Relaxed structures: Cs3WO3F3

In Cs3WO3F3, every Cs atom was replaced by Li, Na or Ag. Each began in the structure of Cs3WO3F3, and the atoms and the lattice relaxed within its symmetry.

Cs3WO3F3 (R3), relaxed in PBEsol (our DFT code):
{"group": "R3", "cell": {"a": 6.697, "c": 16.363}, "sites": [["Cs", "3a", 0, 0, 0.013], ["Cs", "3a", 0, 0, 0.5132], ["Cs", "3a", 0, 0, 0.771], ["F", "9b", 0.0686, 0.8191, 0.3497], ["O", "9b", 0.145, 0.3982, 0.8793], ["W", "3a", 0, 0, 0.2609]]}

Cs3WO3F3 (R3), relaxed in BLYP (Quantum ESPRESSO):
{"group": "R3", "cell": {"a": 6.942, "c": 17.056}, "sites": [["Cs", "3a", 0, 0, 0.012], ["Cs", "3a", 0, 0, 0.5105], ["Cs", "3a", 0, 0, 0.7704], ["F", "9b", 0.0656, 0.8179, 0.3491], ["O", "9b", 0.1465, 0.405, 0.8811], ["W", "3a", 0, 0, 0.2616]]}

Cs3WO3F3 (R3), relaxed in TM (VASP):
{"group": "R3", "cell": {"a": 6.71, "c": 16.294}, "sites": [["Cs", "3a", 0, 0, 0.0166], ["Cs", "3a", 0, 0, 0.5162], ["Cs", "3a", 0, 0, 0.7696], ["F", "9b", 0.0785, 0.8257, 0.35], ["O", "9b", 0.1533, 0.3949, 0.8778], ["W", "3a", 0, 0, 0.2595]]}

Cs3WO3F3 (R3), relaxed in HSE06 (our DFT code):
{"group": "R3", "cell": {"a": 6.782, "c": 16.625}, "sites": [["Cs", "3a", 0, 0, 0.0136], ["Cs", "3a", 0, 0, 0.5132], ["Cs", "3a", 0, 0, 0.7714], ["F", "9b", 0.0726, 0.8244, 0.3484], ["O", "9b", 0.1514, 0.4029, 0.8803], ["W", "3a", 0, 0, 0.2608]]}

Ag3WO3F3 (R3), unstable to distortion according to a learned potential, relaxed in BLYP (Quantum ESPRESSO):
{"group": "R3", "cell": {"a": 6.08, "c": 14.859}, "sites": [["Ag", "3a", 0, 0, 0.024], ["Ag", "3a", 0, 0, 0.5124], ["Ag", "3a", 0, 0, 0.7985], ["F", "9b", 0.0202, 0.7586, 0.3524], ["O", "9b", 0.0772, 0.3917, 0.866], ["W", "3a", 0, 0, 0.2551]]}

Ag3WO3F3 (R3), unstable to distortion according to a learned potential, relaxed in r2SCAN (our DFT code):
{"group": "R3", "cell": {"a": 5.949, "c": 13.729}, "sites": [["Ag", "3a", 0, 0, 0.0102], ["Ag", "3a", 0, 0, 0.5239], ["Ag", "3a", 0, 0, 0.785], ["F", "9b", 0.0258, 0.7624, 0.3588], ["O", "9b", 0.0777, 0.3849, 0.8648], ["W", "3a", 0, 0, 0.2551]]}

Ag3WO3F3 (R3), unstable to distortion according to a learned potential, relaxed in TM (VASP):
{"group": "R3", "cell": {"a": 5.991, "c": 13.057}, "sites": [["Ag", "3a", 0, 0, 0.0033], ["Ag", "3a", 0, 0, 0.5357], ["Ag", "3a", 0, 0, 0.7732], ["F", "9b", 0.0206, 0.7612, 0.3646], ["O", "9b", 0.0768, 0.3806, 0.862], ["W", "3a", 0, 0, 0.2532]]}

Ag3WO3F3 (R3), unstable to distortion according to a learned potential, relaxed in HSE06 (our DFT code):
{"group": "R3", "cell": {"a": 5.965, "c": 14.49}, "sites": [["Ag", "3a", 0, 0, 0.0246], ["Ag", "3a", 0, 0, 0.515], ["Ag", "3a", 0, 0, 0.7924], ["F", "9b", 0.0255, 0.7632, 0.353], ["O", "9b", 0.0806, 0.3899, 0.8664], ["W", "3a", 0, 0, 0.255]]}
